Relaxed structures: CuSn with Zn on 4 of 10 Sn sites

The cell and atoms relaxed within their starting symmetry. The learned potential PET-MAD chose the sites of any additives.

The crystal (Cu10Sn6Zn4), relaxed in r2SCAN:
{"group": "P-1", "cell": {"a": 6.504, "b": 6.528, "c": 8.15, "alpha": 75.6, "beta": 87.5, "gamma": 82.85}, "sites": [["Cu", "1b", 0, 0, 0.5], ["Cu", "1h", 0.5, 0.5, 0.5], ["Cu", "2i", 0.1271, 0.2734, 0.8754], ["Cu", "2i", 0.1865, 0.608, 0.306], ["Cu", "2i", 0.2717, 0.9445, 0.7241], ["Cu", "2i", 0.4308, 0.1593, 0.0717], ["Sn", "2i", 0.0454, 0.2999, 0.2009], ["Sn", "2i", 0.3727, 0.9048, 0.3869], ["Sn", "2i", 0.4375, 0.5206, 0.8157], ["Zn", "2i", 0.162, 0.3192, 0.5615], ["Zn", "2i", 0.1986, 0.8905, 0.0372]]}
